Relaxed surfaces of CaW3O9 (Cmcm)

Miller indices refer to the conventional cell with roughly a = 7.3 Å, b = 12.7 Å, c = 7.6 Å. A slab's termination, or an adsorbate's site, needn't be the most stable one. Unless it was free, the lattice is the bulk crystal's, which may come from another functional.

A (010) slab (4 Ca, 36 O and 12 W atoms), relaxed in r2SCAN with the first 19 atoms held:
52
Lattice="7.3907 0 0 0 7.632 0 0 0 27.848" pbc="T T F"
O 2.095 5.724 12.043
O 5.295 5.724 12.043
W 1.848 0 12.081
W 5.543 0 12.081
O 1.6 1.908 12.119
O 5.791 1.908 12.119
W 1.848 3.816 12.081
W 5.543 3.816 12.081
O 3.695 0.141 12.658
O 3.695 3.675 12.658
Ca 3.695 5.724 13.805
O 1.365 3.978 13.924
O 6.025 3.978 13.924
O 1.365 7.469 13.924
O 6.025 7.469 13.924
O 0 1.908 15.083
W 0 0 15.288
W 0 3.816 15.288
O 0 5.724 15.493
O 3.695 3.986 7.488
O 3.695 7.462 7.488
O 3.71 1.908 9.171
W 3.703 3.829 9.177
W 3.703 7.619 9.177
O 3.711 5.724 9.553
O 2.061 0.139 10.12
O 5.352 0.143 10.126
O 2.061 3.677 10.12
O 5.352 3.673 10.126
Ca 7.388 1.908 10.286
O 0.006 3.948 11.628
O 0.006 7.5 11.628
O 1.671 3.852 16.471
O 1.671 7.596 16.471
Ca 4.677 1.908 16.834
O 6.302 0.255 16.867
O 6.302 3.561 16.867
O 2.39 1.908 18.136
W 2.163 0.003 18.192
W 2.163 3.813 18.192
O 4.044 3.919 18.366
O 4.044 7.529 18.366
O 6.207 5.724 18.518
O 2.041 5.724 18.562
O 5.775 1.908 18.898
W 5.937 3.834 18.88
W 5.937 7.614 18.88
O 0.618 0.141 19.219
O 0.618 3.675 19.219
Ca 0.275 5.724 20.365
O 5.887 4.168 20.609
O 5.887 7.28 20.609

A (110) slab (4 Ca, 36 O and 12 W atoms), relaxed in r2SCAN with the first 21 atoms held:
52
Lattice="7.4024 0 0 0 7.632 0 0 0 26.4661" pbc="T T F"
O 7.323 5.724 10.981
W 0.012 0 11.214
W 0.012 3.816 11.214
O 0.103 1.908 11.447
Ca 2.428 1.908 11.954
O 1.434 3.957 12.527
O 1.434 7.491 12.527
O 6.058 3.978 12.552
O 6.058 7.469 12.552
O 3.694 0.163 13.914
O 3.694 3.653 13.914
O 1.7 1.908 14.22
O 5.735 1.908 14.314
W 1.856 0 14.416
W 5.558 0 14.416
W 1.856 3.816 14.416
W 5.558 3.816 14.416
O 5.38 5.724 14.518
O 2.013 5.724 14.612
O 0.019 3.978 14.918
O 0.019 7.469 14.918
O 6.974 3.868 7.435
O 6.974 7.58 7.435
O 1.577 1.908 7.515
O 1.594 5.724 7.66
W 1.56 0.011 7.843
O 3.533 0.009 7.774
W 1.56 3.805 7.843
O 3.533 3.807 7.774
O 5.342 1.908 8.205
W 5.348 0.012 8.296
W 5.348 3.804 8.296
O 5.271 5.724 8.405
O 1.135 0.135 9.609
O 1.135 3.681 9.609
O 5.653 0.07 10.108
O 5.653 3.746 10.108
Ca 5.027 5.724 11.471
O 2.325 0.104 16.203
O 5.113 0.236 16.212
O 5.113 3.58 16.212
O 2.325 3.712 16.203
Ca 1.362 5.724 17.109
O 3.781 5.724 17.27
O 3.621 1.908 17.701
Ca 6.025 1.908 17.677
W 3.693 3.846 17.796
W 3.693 7.602 17.796
O 5.115 0.092 18.838
O 5.115 3.724 18.838
O 2.265 4.185 18.76
O 2.265 7.263 18.76

A (001) slab (4 Ca, 36 O and 12 W atoms), relaxed in r2SCAN with the first 22 atoms held:
52
Lattice="7.3907 0 0 -3.6953 6.414 0 0 0 30.2839" pbc="T T F"
O 0 2.63 13.093
O -1.365 5.05 13.071
O 1.365 5.05 13.071
W 3.695 0 13.234
W -1.848 3.207 13.234
W 1.848 3.207 13.234
O 2.33 1.364 13.396
O 5.061 1.364 13.396
O 3.695 3.784 13.375
Ca 0 1.482 15.142
O -1.6 3.245 15.142
O 1.6 3.245 15.142
O 0 6.209 15.142
O 2.33 1.364 16.887
O 5.061 1.364 16.887
O 3.695 3.784 16.909
W 3.695 0 17.05
W -1.848 3.207 17.05
W 1.848 3.207 17.05
O 0 2.63 17.191
O -1.365 5.05 17.212
O 1.365 5.05 17.212
O -1.467 3.105 7.523
O 1.467 3.105 7.523
Ca 0 1.394 7.702
O 2.287 1.192 9.042
O 5.104 1.192 9.042
O 3.695 3.612 9.201
W -1.797 3.226 9.271
W 1.797 3.226 9.271
O -1.282 5.045 9.452
O 1.282 5.045 9.452
W 3.695 0.081 9.575
O 0 2.403 9.636
O 3.695 0.319 11.31
O 2.09 3.183 11.273
O 5.301 3.183 11.273
Ca 3.695 4.834 11.264
O 3.695 0.205 18.942
O 2.079 3.117 18.981
O 5.312 3.117 18.981
Ca 3.695 5.028 19.082
O -1.441 5.068 20.705
O 1.441 5.068 20.705
W 1.866 3.135 20.776
W 5.525 3.135 20.776
O 0 2.841 20.948
O 3.695 3.814 21.028
W 0 6.304 21.029
O 2.379 1.431 21.157
O 5.012 1.431 21.157
O 0 6.046 22.721
